Relaxed structures: Sr2OCl2

Hydrostatic pressure was applied to Sr2OCl2. The atoms and the lattice relaxed at each pressure.

Sr2OCl2 (Cmmm), unstable to distortion according to a learned potential, relaxed in PBEsol (VASP):
{"group": "Cmmm", "cell": {"a": 4.996, "b": 13.586, "c": 3.439}, "sites": [["Cl", "4i", 0, 0.1733, 0], ["O", "2b", 0, 0.5, 0], ["Sr", "4j", 0, 0.3774, 0.5]]}

Sr2OCl2 (Cmmm), unstable to distortion according to a learned potential, relaxed in revPBE (SIESTA):
{"group": "Cmmm", "cell": {"a": 5.176, "b": 13.735, "c": 3.512}, "sites": [["Cl", "4i", 0, 0.1732, 0], ["O", "2b", 0, 0.5, 0], ["Sr", "4j", 0, 0.3778, 0.5]]}

Sr2OCl2 (Cmmm), at 1.5 GPa, relaxed in r2SCAN (VASP):
{"group": "Cmmm", "cell": {"a": 5.004, "b": 13.507, "c": 3.446}, "sites": [["Cl", "4i", 0, 0.1718, 0], ["O", "2b", 0, 0.5, 0], ["Sr", "4j", 0, 0.3767, 0.5]]}

Sr2OCl2 (Cmmm), at 1.5 GPa, relaxed in PBE (Quantum ESPRESSO):
{"group": "Cmmm", "cell": {"a": 5.027, "b": 13.635, "c": 3.459}, "sites": [["Cl", "4i", 0, 0.1724, 0], ["O", "2b", 0, 0.5, 0], ["Sr", "4j", 0, 0.3777, 0.5]]}

Sr2OCl2 (Cmmm), at 1.5 GPa, relaxed in revPBE (SIESTA):
{"group": "Cmmm", "cell": {"a": 5.102, "b": 13.571, "c": 3.483}, "sites": [["Cl", "4i", 0, 0.1721, 0], ["O", "2b", 0, 0.5, 0], ["Sr", "4j", 0, 0.3769, 0.5]]}

Sr2OCl2 (Cmmm), at 3 GPa, relaxed in r2SCAN (VASP):
{"group": "Cmmm", "cell": {"a": 4.956, "b": 13.344, "c": 3.423}, "sites": [["Cl", "4i", 0, 0.1707, 0], ["O", "2b", 0, 0.5, 0], ["Sr", "4j", 0, 0.3758, 0.5]]}

Sr2OCl2 (Cmmm), at 3 GPa, relaxed in PBE (Quantum ESPRESSO):
{"group": "Cmmm", "cell": {"a": 4.973, "b": 13.458, "c": 3.433}, "sites": [["Cl", "4i", 0, 0.1714, 0], ["O", "2b", 0, 0.5, 0], ["Sr", "4j", 0, 0.3767, 0.5]]}

Sr2OCl2 (Cmmm), at 3 GPa, relaxed in revPBE (SIESTA):
{"group": "Cmmm", "cell": {"a": 5.041, "b": 13.422, "c": 3.458}, "sites": [["Cl", "4i", 0, 0.1712, 0], ["O", "2b", 0, 0.5, 0], ["Sr", "4j", 0, 0.3761, 0.5]]}

Sr2OCl2 (Cmmm), at 6 GPa, relaxed in r2SCAN (VASP):
{"group": "Cmmm", "cell": {"a": 4.882, "b": 13.044, "c": 3.383}, "sites": [["Cl", "4i", 0, 0.1685, 0], ["O", "2b", 0, 0.5, 0], ["Sr", "4j", 0, 0.374, 0.5]]}

Sr2OCl2 (Cmmm), at 6 GPa, relaxed in PBE (Quantum ESPRESSO):
{"group": "Cmmm", "cell": {"a": 4.891, "b": 13.137, "c": 3.389}, "sites": [["Cl", "4i", 0, 0.1693, 0], ["O", "2b", 0, 0.5, 0], ["Sr", "4j", 0, 0.3748, 0.5]]}

Sr2OCl2 (Cmmm), at 6 GPa, relaxed in PBEsol (VASP):
{"group": "Cmmm", "cell": {"a": 4.817, "b": 12.955, "c": 3.351}, "sites": [["Cl", "4i", 0, 0.169, 0], ["O", "2b", 0, 0.5, 0], ["Sr", "4j", 0, 0.3737, 0.5]]}

Sr2OCl2 (Cmmm), at 6 GPa, relaxed in revPBE (SIESTA):
{"group": "Cmmm", "cell": {"a": 4.952, "b": 13.132, "c": 3.416}, "sites": [["Cl", "4i", 0, 0.1692, 0], ["O", "2b", 0, 0.5, 0], ["Sr", "4j", 0, 0.3743, 0.5]]}
